Relaxed structures from a DFT study of Ni on Mo's site at the 1/2⟨111⟩ screw dislocation in Mo (Im-3m)

They can include metastable forms and reference structures, such as a clean host or a free molecule. Learned potentials proposed many of the starting structures, and made any amorphous part.

The defect in the dipole's cell (Mo692Ni), relaxed in PBEsol with the first 510 atoms held:
693
Lattice="26.8772 -24.396 1.3538 26.8772 24.396 -1.3538 0 0 8.1315" pbc="T T T"
Mo 27.551 21.079 -1.038
Mo 14.741 12.197 -0.55
Mo 18.612 9.994 -0.378
Mo 18.611 14.401 -0.379
Mo 18.619 5.584 -0.28
Mo 22.465 7.778 -0.258
Mo 26.304 9.98 -0.275
Mo 22.466 12.197 -0.3
Mo 26.304 14.414 -0.275
Mo 22.464 16.616 -0.258
Mo 30.125 16.645 -0.294
Mo 30.104 3.303 -0.164
Mo 26.291 5.543 -0.197
Mo 26.291 18.851 -0.195
Mo 30.104 21.093 -0.162
Mo 18.591 1.157 -0.052
Mo 9.552 3.385 -0.087
Mo 22.445 3.35 -0.132
Mo 26.25 1.105 -0.048
Mo 26.25 23.29 -0.046
Mo 9.573 7.785 0.066
Mo 33.864 -3.379 0.217
Mo 18.54 -3.298 0.217
Mo 37.721 -1.165 0.218
Mo 14.756 -1.093 0.219
Mo 46.767 -3.369 0.291
Mo 13.46 5.582 0.335
Mo 13.452 9.99 0.295
Mo 42.921 -1.168 0.367
Mo 4.481 -1.073 0.375
Mo 50.574 -1.123 0.409
Mo 46.715 1.072 0.525
Mo 8.275 1.167 0.533
Mo 17.328 7.789 0.514
Mo 17.321 12.197 0.467
Mo 37.745 -9.991 0.606
Mo 37.737 -5.582 0.565
Mo 4.43 3.369 0.609
Mo 21.183 9.991 0.593
Mo 25.027 12.197 0.622
Mo 21.183 14.403 0.593
Mo 28.854 14.42 0.602
Mo 13.476 1.164 0.683
Mo 17.332 3.379 0.684
Mo 28.844 5.531 0.683
Mo 21.181 5.573 0.682
Mo 25.023 7.767 0.661
Mo 25.022 16.627 0.661
Mo 21.18 18.821 0.681
Mo 28.843 18.864 0.685
Mo 41.624 -7.786 0.834
Mo 10.882 -3.336 0.824
Mo 28.804 1.088 0.845
Mo 24.998 3.333 0.777
Mo 8.274 5.585 0.841
Mo 24.997 21.062 0.779
Mo 24.946 -1.106 0.948
Mo 21.143 1.14 0.86
Mo 28.752 -3.35 1.032
Mo 41.644 -3.385 0.987
Mo 32.605 -1.158 0.952
Mo 17.288 -1.068 1.019
Mo 24.905 -18.852 1.096
Mo 45.495 -5.585 1.072
Mo 24.905 -5.544 1.097
Mo 21.092 -3.304 1.065
Mo 12.16 3.405 1.129
Mo 12.16 7.783 1.13
Mo 32.578 -18.811 1.182
Mo 28.732 -16.617 1.158
Mo 24.893 -14.415 1.175
Mo 28.731 -12.198 1.2
Mo 24.893 -9.98 1.175
Mo 21.071 -7.75 1.196
Mo 28.732 -7.779 1.159
Mo 32.578 -5.584 1.18
Mo 49.321 -3.351 1.222
Mo 7.031 -1.067 1.238
Mo 32.585 -14.402 1.279
Mo 32.585 -9.994 1.279
Mo 36.428 -3.385 1.264
Mo 45.468 -1.158 1.301
Mo 16.033 9.992 1.327
Mo 16.033 14.403 1.326
Mo 36.455 -12.198 1.45
Mo 36.449 -7.785 1.418
Mo 13.438 -3.337 1.432
Mo 3.176 1.141 1.397
Mo 49.269 1.088 1.41
Mo 16.046 5.584 1.418
Mo 19.9 7.787 1.502
Mo 23.747 9.985 1.53
Mo 19.897 12.197 1.456
Mo 27.58 12.197 1.513
Mo 23.747 14.409 1.53
Mo 19.899 16.607 1.502
Mo 31.394 18.871 1.538
Mo 40.328 -9.991 1.648
Mo 10.846 1.166 1.581
Mo 6.988 3.379 1.576
Mo 19.891 3.368 1.649
Mo 23.737 5.558 1.61
Mo 27.576 7.757 1.552
Mo 27.576 16.637 1.553
Mo 23.736 18.836 1.611
Mo 40.336 -5.583 1.687
Mo 31.358 1.073 1.729
Mo 16.045 1.166 1.726
Mo 27.551 3.316 1.671
Mo 27.551 21.079 1.672
Mo 27.5 -23.273 1.845
Mo 27.5 -1.123 1.845
Mo 23.697 1.122 1.766
Mo 23.645 -21.079 1.938
Mo 44.204 -7.79 1.866
Mo 23.645 -3.317 1.94
Mo 35.151 -1.167 1.885
Mo 19.838 -1.074 1.882
Mo 10.861 5.582 1.923
Mo 27.46 -18.837 2
Mo 27.46 -5.559 2.001
Mo 31.305 -3.369 1.962
Mo 44.208 -3.379 2.035
Mo 5.78 -3.297 2.04
Mo 40.35 -1.167 2.029
Mo 9.564 -1.092 2.039
Mo 23.621 -16.638 2.058
Mo 31.297 -16.608 2.109
Mo 27.449 -14.409 2.081
Mo 23.616 -12.198 2.098
Mo 27.449 -9.986 2.081
Mo 23.62 -7.758 2.059
Mo 31.297 -7.788 2.109
Mo 19.802 -5.525 2.075
Mo 15.989 -3.308 2.129
Mo 31.3 -12.198 2.155
Mo 35.15 -5.585 2.193
Mo 1.927 -1.089 2.201
Mo 48.02 -1.142 2.214
Mo 14.747 7.785 2.193
Mo 14.741 12.197 2.161
Mo 35.164 -14.403 2.285
Mo 35.163 -9.993 2.284
Mo 51.823 1.105 2.303
Mo 5.729 1.157 2.31
Mo 14.768 3.384 2.347
Mo 18.612 9.994 2.332
Mo 18.611 14.401 2.332
Mo 47.969 3.303 2.419
Mo 18.619 5.584 2.431
Mo 26.304 9.98 2.436
Mo 22.466 12.197 2.411
Mo 26.304 14.414 2.436
Mo 30.125 16.645 2.417
Mo 39.037 -12.198 2.483
Mo 39.036 -7.784 2.481
Mo 39.037 -3.406 2.482
Mo 12.159 -1.109 2.486
Mo 30.104 3.303 2.546
Mo 26.291 5.543 2.514
Mo 22.465 7.778 2.452
Mo 22.464 16.616 2.452
Mo 26.291 18.851 2.515
Mo 30.104 21.093 2.549
Mo 9.552 3.385 2.624
Mo 22.445 3.35 2.579
Mo 26.25 1.105 2.663
Mo 18.591 1.157 2.659
Mo 26.25 23.29 2.665
Mo 26.199 -21.062 2.832
Mo 42.922 -5.586 2.769
Mo 8.331 -3.307 2.838
Mo 26.198 -3.333 2.834
Mo 22.392 -1.089 2.766
Mo 30.053 -1.141 2.751
Mo 9.573 7.785 2.777
Mo 22.353 -18.865 2.926
Mo 30.016 -18.822 2.929
Mo 26.174 -16.628 2.949
Mo 26.174 -7.768 2.95
Mo 30.016 -5.574 2.929
Mo 22.352 -5.531 2.928
Mo 33.864 -3.379 2.928
Mo 18.54 -3.298 2.928
Mo 37.721 -1.165 2.929
Mo 14.756 -1.093 2.93
Mo 30.013 -14.404 3.018
Mo 26.17 -12.198 2.989
Mo 22.342 -9.975 3.01
Mo 30.013 -9.992 3.018
Mo 46.767 -3.369 3.001
Mo 13.46 5.582 3.046
Mo 13.452 9.99 3.005
Mo 33.869 -16.606 3.099
Mo 33.875 -12.198 3.144
Mo 33.869 -7.79 3.097
Mo 42.921 -1.168 3.078
Mo 4.481 -1.073 3.086
Mo 50.574 -1.123 3.12
Mo 46.715 1.072 3.236
Mo 8.275 1.167 3.243
Mo 17.328 7.789 3.224
Mo 17.321 12.197 3.178
Mo 37.745 -14.406 3.317
Mo 37.745 -9.991 3.316
Mo 37.737 -5.582 3.276
Mo 4.43 3.369 3.32
Mo 21.183 9.991 3.303
Mo 25.027 12.197 3.332
Mo 21.183 14.403 3.303
Mo 28.854 14.42 3.313
Mo 13.476 1.164 3.394
Mo 17.332 3.379 3.394
Mo 28.844 5.531 3.393
Mo 21.181 5.573 3.393
Mo 25.023 7.767 3.371
Mo 25.022 16.627 3.372
Mo 21.18 18.821 3.392
Mo 28.844 18.864 3.396
Mo 41.624 -7.786 3.545
Mo 10.882 -3.336 3.535
Mo 24.998 3.333 3.488
Mo 24.997 21.062 3.489
Mo 21.143 1.14 3.571
Mo 28.804 1.088 3.556
Mo 8.274 5.585 3.552
Mo 28.753 -21.045 3.743
Mo 28.752 -3.35 3.743
Mo 41.644 -3.385 3.697
Mo 32.605 -1.158 3.663
Mo 17.288 -1.068 3.73
Mo 24.946 -1.106 3.658
Mo 24.905 -18.852 3.806
Mo 45.495 -5.585 3.782
Mo 24.905 -5.544 3.808
Mo 21.092 -3.304 3.775
Mo 12.16 3.405 3.839
Mo 12.16 7.783 3.84
Mo 32.578 -18.811 3.893
Mo 28.732 -16.617 3.869
Mo 24.893 -14.415 3.885
Mo 28.731 -12.198 3.911
Mo 24.893 -9.98 3.886
Mo 21.071 -7.75 3.906
Mo 28.732 -7.779 3.869
Mo 32.578 -5.584 3.891
Mo 49.321 -3.351 3.932
Mo 7.031 -1.067 3.949
Mo 32.585 -14.402 3.989
Mo 32.585 -9.994 3.989
Mo 36.429 -3.385 3.975
Mo 45.468 -1.158 4.011
Mo 16.033 9.992 4.037
Mo 16.033 14.403 4.036
Mo 36.449 -7.785 4.129
Mo 13.438 -3.337 4.143
Mo 3.176 1.141 4.108
Mo 49.269 1.088 4.12
Mo 16.046 5.584 4.129
Mo 36.455 -12.198 4.161
Mo 19.9 7.787 4.213
Mo 23.747 9.985 4.24
Mo 19.897 12.197 4.166
Mo 27.58 12.197 4.223
Mo 23.747 14.409 4.24
Mo 19.899 16.607 4.212
Mo 31.394 18.871 4.248
Mo 10.846 1.166 4.292
Mo 6.988 3.379 4.286
Mo 23.737 5.558 4.321
Mo 27.576 7.757 4.262
Mo 27.576 16.637 4.264
Mo 23.736 18.836 4.321
Mo 40.328 -9.991 4.359
Mo 40.336 -5.583 4.398
Mo 31.358 1.073 4.439
Mo 16.045 1.166 4.437
Mo 27.551 3.316 4.381
Mo 19.891 3.368 4.359
Mo 27.551 21.079 4.383
Mo 23.697 1.122 4.476
Mo 27.5 -23.273 4.556
Mo 23.645 -21.079 4.649
Mo 44.204 -7.79 4.576
Mo 35.151 -1.167 4.596
Mo 19.838 -1.074 4.593
Mo 27.5 -1.123 4.556
Mo 10.861 5.582 4.634
Mo 27.46 -18.837 4.71
Mo 27.46 -5.559 4.711
Mo 31.305 -3.369 4.673
Mo 44.209 -3.379 4.746
Mo 23.645 -3.317 4.651
Mo 40.351 -1.167 4.739
Mo 9.564 -1.092 4.749
Mo 23.621 -16.638 4.768
Mo 31.297 -16.608 4.82
Mo 27.449 -14.409 4.792
Mo 23.616 -12.198 4.809
Mo 27.449 -9.986 4.792
Mo 23.62 -7.758 4.77
Mo 31.297 -7.788 4.819
Mo 19.802 -5.525 4.785
Mo 5.78 -3.298 4.751
Mo 15.989 -3.308 4.839
Mo 31.3 -12.198 4.865
Mo 35.15 -5.585 4.903
Mo 1.927 -1.089 4.911
Mo 48.02 -1.142 4.924
Mo 14.747 7.785 4.903
Mo 14.741 12.197 4.871
Mo 35.164 -14.403 4.996
Mo 35.163 -9.993 4.995
Mo 51.823 1.105 5.013
Mo 5.729 1.157 5.021
Mo 18.612 9.994 5.043
Mo 18.611 14.401 5.042
Mo 47.969 3.303 5.129
Mo 14.768 3.384 5.058
Mo 18.619 5.584 5.141
Mo 26.304 9.98 5.146
Mo 22.466 12.197 5.121
Mo 26.304 14.414 5.146
Mo 30.125 16.645 5.127
Mo 39.037 -12.198 5.193
Mo 39.036 -7.784 5.192
Mo 39.037 -3.406 5.193
Mo 12.159 -1.109 5.196
Mo 26.291 5.543 5.224
Mo 22.465 7.778 5.163
Mo 22.464 16.616 5.163
Mo 26.291 18.851 5.226
Mo 30.104 3.303 5.257
Mo 9.552 3.385 5.334
Mo 22.445 3.35 5.289
Mo 30.104 21.093 5.259
Mo 26.25 1.105 5.373
Mo 18.591 1.157 5.369
Mo 26.25 23.29 5.375
Mo 26.199 -21.062 5.543
Mo 42.922 -5.586 5.48
Mo 8.331 -3.307 5.549
Mo 26.198 -3.333 5.544
Mo 22.392 -1.089 5.476
Mo 30.053 -1.141 5.462
Mo 9.573 7.785 5.487
Mo 22.353 -18.865 5.636
Mo 30.016 -18.822 5.64
Mo 30.016 -5.574 5.639
Mo 22.352 -5.531 5.639
Mo 33.864 -3.379 5.638
Mo 18.54 -3.298 5.638
Mo 37.721 -1.164 5.639
Mo 14.756 -1.093 5.64
Mo 26.174 -16.628 5.66
Mo 30.013 -14.404 5.729
Mo 26.17 -12.198 5.7
Mo 22.342 -9.975 5.72
Mo 30.013 -9.992 5.729
Mo 26.174 -7.768 5.661
Mo 46.767 -3.369 5.712
Mo 13.452 9.99 5.716
Mo 33.869 -16.606 5.809
Mo 33.869 -7.79 5.808
Mo 42.921 -1.168 5.788
Mo 4.481 -1.073 5.796
Mo 50.574 -1.123 5.83
Mo 13.46 5.582 5.756
Mo 33.875 -12.198 5.854
Mo 46.715 1.072 5.946
Mo 17.328 7.789 5.935
Mo 17.321 12.197 5.888
Mo 37.745 -14.406 6.027
Mo 37.745 -9.991 6.027
Mo 37.737 -5.582 5.986
Mo 8.275 1.167 5.954
Mo 4.43 3.369 6.03
Mo 21.183 9.991 6.014
Mo 25.027 12.197 6.043
Mo 21.183 14.403 6.014
Mo 28.854 14.42 6.024
Mo 13.476 1.164 6.105
Mo 17.332 3.379 6.105
Mo 28.844 5.531 6.104
Mo 21.181 5.573 6.103
Mo 25.023 7.767 6.082
Mo 25.022 16.627 6.083
Mo 21.18 18.821 6.103
Mo 28.844 18.864 6.107
Mo 10.882 -3.336 6.245
Mo 24.998 3.333 6.198
Mo 24.997 21.062 6.2
Mo 41.624 -7.786 6.255
Mo 21.143 1.14 6.281
Mo 28.804 1.088 6.266
Mo 8.274 5.585 6.262
Mo 41.644 -3.385 6.408
Mo 32.605 -1.158 6.374
Mo 17.288 -1.068 6.44
Mo 24.946 -1.106 6.369
Mo 28.753 -21.045 6.454
Mo 24.905 -18.852 6.517
Mo 45.495 -5.585 6.493
Mo 24.905 -5.544 6.518
Mo 28.752 -3.35 6.453
Mo 21.092 -3.304 6.486
Mo 32.578 -18.811 6.603
Mo 28.732 -16.617 6.579
Mo 24.893 -14.415 6.596
Mo 28.731 -12.198 6.621
Mo 24.893 -9.98 6.596
Mo 21.071 -7.75 6.617
Mo 28.732 -7.779 6.58
Mo 32.578 -5.584 6.601
Mo 49.321 -3.351 6.643
Mo 12.16 3.405 6.55
Mo 12.16 7.783 6.551
Mo 32.585 -14.402 6.7
Mo 32.585 -9.994 6.7
Mo 36.428 -3.385 6.685
Mo 45.468 -1.158 6.722
Mo 7.031 -1.067 6.659
Mo 16.033 9.992 6.748
Mo 16.033 14.403 6.747
Mo 36.449 -7.785 6.839
Mo 3.176 1.141 6.819
Mo 49.269 1.088 6.83
Mo 16.046 5.584 6.839
Mo 36.455 -12.198 6.871
Mo 13.438 -3.337 6.854
Mo 19.9 7.787 6.924
Mo 19.897 12.197 6.877
Mo 27.58 12.197 6.934
Mo 19.899 16.607 6.923
Mo 10.846 1.166 7.003
Mo 6.988 3.379 6.997
Mo 23.737 5.558 7.032
Mo 27.576 7.757 6.973
Mo 23.747 9.985 6.951
Mo 23.747 14.409 6.951
Mo 27.576 16.637 6.974
Mo 23.736 18.836 7.032
Mo 31.394 18.871 6.959
Mo 40.328 -9.991 7.069
Mo 40.336 -5.583 7.108
Mo 31.358 1.073 7.149
Mo 16.045 1.166 7.148
Mo 27.551 3.316 7.092
Mo 19.891 3.368 7.07
Mo 23.697 1.122 7.187
Mo 27.5 -23.273 7.266
Mo 44.204 -7.79 7.287
Mo 35.152 -1.167 7.306
Mo 19.838 -1.074 7.304
Mo 27.5 -1.123 7.266
Mo 10.861 5.582 7.345
Mo 23.645 -21.079 7.359
Mo 27.46 -18.837 7.421
Mo 27.46 -5.559 7.421
Mo 31.305 -3.369 7.383
Mo 23.645 -3.317 7.361
Mo 40.351 -1.167 7.449
Mo 23.621 -16.638 7.479
Mo 31.297 -16.608 7.53
Mo 27.449 -14.409 7.502
Mo 23.616 -12.198 7.519
Mo 27.449 -9.986 7.502
Mo 23.62 -7.758 7.48
Mo 31.297 -7.788 7.529
Mo 19.802 -5.525 7.496
Mo 44.209 -3.379 7.457
Mo 5.78 -3.297 7.462
Mo 15.989 -3.308 7.55
Mo 9.564 -1.092 7.46
Mo 31.3 -12.198 7.575
Mo 35.15 -5.585 7.614
Mo 1.927 -1.089 7.622
Mo 48.02 -1.142 7.634
Mo 14.747 7.785 7.614
Mo 35.164 -14.403 7.705
Mo 35.163 -9.993 7.705
Mo 51.823 1.105 7.724
Mo 5.729 1.157 7.732
Mo 47.969 3.303 7.84
Mo 14.768 3.384 7.769
Mo 39.037 -12.198 7.903
Mo 39.036 -7.784 7.902
Mo 39.037 -3.406 7.904
Mo 12.159 -1.109 7.907
Mo 42.922 -5.586 8.191
Mo 22.392 -1.089 8.187
Mo 30.053 -1.141 8.172
Mo 26.199 -21.062 8.253
Mo 22.353 -18.865 8.346
Mo 30.016 -5.574 8.349
Mo 22.352 -5.531 8.349
Mo 8.33 -3.307 8.26
Mo 26.198 -3.333 8.254
Mo 30.016 -18.822 8.35
Mo 26.174 -16.628 8.37
Mo 30.013 -14.404 8.439
Mo 26.17 -12.198 8.41
Mo 22.342 -9.975 8.43
Mo 30.013 -9.992 8.439
Mo 26.174 -7.768 8.371
Mo 33.869 -16.606 8.519
Mo 33.869 -7.79 8.518
Mo 33.875 -12.198 8.564
Mo 37.745 -14.406 8.737
Mo 28.753 -21.045 9.164
Mo 37.749 12.19 -0.608
Mo 33.942 9.976 -0.436
Mo 33.948 14.415 -0.441
Mo 30.127 7.75 -0.294
Mo 30.129 12.197 -0.336
Mo 44.126 5.53 -0.099
Mo 40.313 3.346 0.075
Mo 40.279 7.829 0.11
Mo 40.281 12.141 0.125
Mo 36.504 9.982 0.347
Mo 36.487 5.544 0.416
Mo 36.488 14.414 0.356
Mo 14.706 -5.547 0.491
Mo 32.673 7.751 0.542
Mo 32.673 12.196 0.5
Mo 32.673 16.645 0.541
Mo 28.855 9.975 0.603
Mo 10.888 -7.779 0.749
Mo 36.442 1.094 0.683
Mo 32.659 3.298 0.685
Mo 46.678 5.526 0.717
Mo 42.863 3.312 0.77
Mo 42.85 7.762 0.912
Mo 7.067 -5.529 0.997
Mo 39.036 1.112 1.125
Mo 39.034 5.57 1.126
Mo 39.022 9.985 1.127
Mo 21.072 -16.646 1.193
Mo 21.069 -12.198 1.236
Mo 17.256 -14.42 1.339
Mo 17.248 -9.98 1.342
Mo 17.252 -5.53 1.258
Mo 35.216 7.761 1.345
Mo 35.215 12.195 1.312
Mo 35.22 16.633 1.34
Mo 13.431 -7.779 1.504
Mo 35.211 3.313 1.487
Mo 31.397 5.525 1.538
Mo 31.4 9.973 1.451
Mo 31.403 14.421 1.451
Mo 41.63 1.094 1.571
Mo 45.415 3.298 1.569
Mo 9.614 -5.546 1.764
Mo 41.572 5.566 1.834
Mo 41.577 9.981 1.889
Mo 37.764 7.779 2.113
Mo 37.764 12.188 2.099
Mo 19.795 -14.423 2.159
Mo 19.794 -9.975 2.161
Mo 37.76 3.344 2.18
Mo 15.975 -12.202 2.299
Mo 15.976 -7.764 2.274
Mo 33.955 9.976 2.271
Mo 33.948 14.417 2.27
Mo 44.163 1.069 2.372
Mo 33.948 5.53 2.355
Mo 30.126 7.749 2.416
Mo 30.128 12.198 2.375
Mo 12.158 -10 2.48
Mo 12.16 -5.559 2.483
Mo 33.91 1.069 2.592
Mo 44.126 5.53 2.61
Mo 40.314 3.343 2.784
Mo 40.31 7.779 2.852
Mo 40.31 12.188 2.868
Mo 22.341 -14.42 3.007
Mo 18.523 -16.645 3.067
Mo 18.522 -12.199 3.111
Mo 18.524 -7.752 3.071
Mo 36.502 5.566 3.132
Mo 36.497 9.982 3.077
Mo 36.5 14.393 3.072
Mo 14.696 -10.004 3.249
Mo 14.705 -5.547 3.201
Mo 32.674 12.196 3.21
Mo 32.674 7.751 3.253
Mo 28.856 9.975 3.313
Mo 32.673 16.644 3.251
Mo 36.444 1.094 3.393
Mo 32.658 3.299 3.396
Mo 46.678 5.525 3.427
Mo 10.887 -7.777 3.461
Mo 42.862 3.312 3.478
Mo 42.857 7.761 3.621
Mo 7.068 -5.53 3.707
Mo 39.039 1.112 3.833
Mo 39.039 5.57 3.84
Mo 39.052 9.985 3.839
Mo 21.071 -16.646 3.903
Mo 21.068 -12.197 3.947
Mo 17.241 -14.42 4.05
Mo 17.251 -5.53 3.969
Mo 35.222 12.193 4.022
Mo 35.22 16.633 4.048
Mo 17.248 -9.979 4.052
Mo 35.223 7.763 4.055
Mo 13.432 -7.778 4.215
Mo 35.211 3.312 4.195
Mo 31.397 5.525 4.248
Mo 31.402 9.973 4.161
Mo 31.403 14.421 4.161
Mo 41.632 1.093 4.281
Mo 45.415 3.298 4.279
Mo 9.615 -5.546 4.475
Mo 41.586 5.544 4.549
Mo 41.569 9.981 4.62
Mo 37.793 12.14 4.842
Mo 19.796 -14.423 4.869
Mo 19.794 -9.974 4.872
Mo 37.761 3.346 4.89
Mo 37.795 7.83 4.856
Mo 15.981 -12.202 5.009
Mo 15.976 -7.764 4.982
Mo 33.941 9.976 4.982
Mo 33.949 14.416 4.98
Mo 44.164 1.068 5.082
Mo 33.948 5.53 5.065
Mo 30.125 7.75 5.127
Mo 30.128 12.197 5.085
Mo 12.161 -10 5.194
Mo 12.161 -5.559 5.193
Mo 33.91 1.069 5.303
Mo 44.127 5.531 5.322
Mo 40.314 3.345 5.496
Mo 40.327 7.778 5.56
Mo 22.342 -14.42 5.718
Mo 18.524 -16.645 5.778
Mo 18.523 -12.199 5.821
Mo 18.523 -7.751 5.782
Mo 36.494 5.555 5.834
Mo 36.479 9.983 5.788
Mo 36.493 14.404 5.773
Mo 14.706 -5.547 5.912
Mo 32.676 12.196 5.919
Mo 14.709 -9.983 5.965
Mo 32.676 7.751 5.962
Mo 28.854 9.975 6.024
Mo 32.673 16.644 5.961
Mo 36.443 1.094 6.104
Mo 32.658 3.299 6.106
Mo 46.678 5.525 6.138
Mo 10.888 -7.779 6.171
Mo 42.864 3.31 6.191
Mo 42.854 7.762 6.335
Mo 7.068 -5.53 6.418
Mo 39.038 1.114 6.545
Mo 39.036 5.573 6.549
Ni 39.038 9.98 6.546
Mo 21.07 -16.646 6.614
Mo 21.067 -12.198 6.657
Mo 17.253 -5.529 6.679
Mo 35.218 12.193 6.731
Mo 17.254 -14.42 6.756
Mo 17.249 -9.981 6.763
Mo 35.219 7.762 6.764
Mo 35.22 16.634 6.759
Mo 13.448 -12.206 6.929
Mo 13.431 -7.78 6.926
Mo 35.21 3.31 6.906
Mo 31.401 9.973 6.87
Mo 31.402 14.421 6.872
Mo 41.631 1.093 6.992
Mo 45.416 3.298 6.99
Mo 31.396 5.525 6.959
Mo 9.615 -5.547 7.185
Mo 41.58 5.554 7.264
Mo 41.596 9.983 7.312
Mo 37.747 7.779 7.537
Mo 19.796 -14.423 7.581
Mo 19.795 -9.974 7.582
Mo 37.76 3.345 7.6
Mo 15.978 -12.203 7.721
Mo 15.977 -7.762 7.694
Mo 44.163 1.068 7.793
Mo 33.946 5.531 7.775
Mo 12.159 -10.004 7.903
Mo 12.161 -5.56 7.904
Mo 33.91 1.068 8.014
Mo 22.343 -14.42 8.428
Mo 18.521 -16.645 8.49
Mo 18.52 -12.2 8.533
Mo 18.523 -7.752 8.493
Mo 14.704 -9.992 8.679
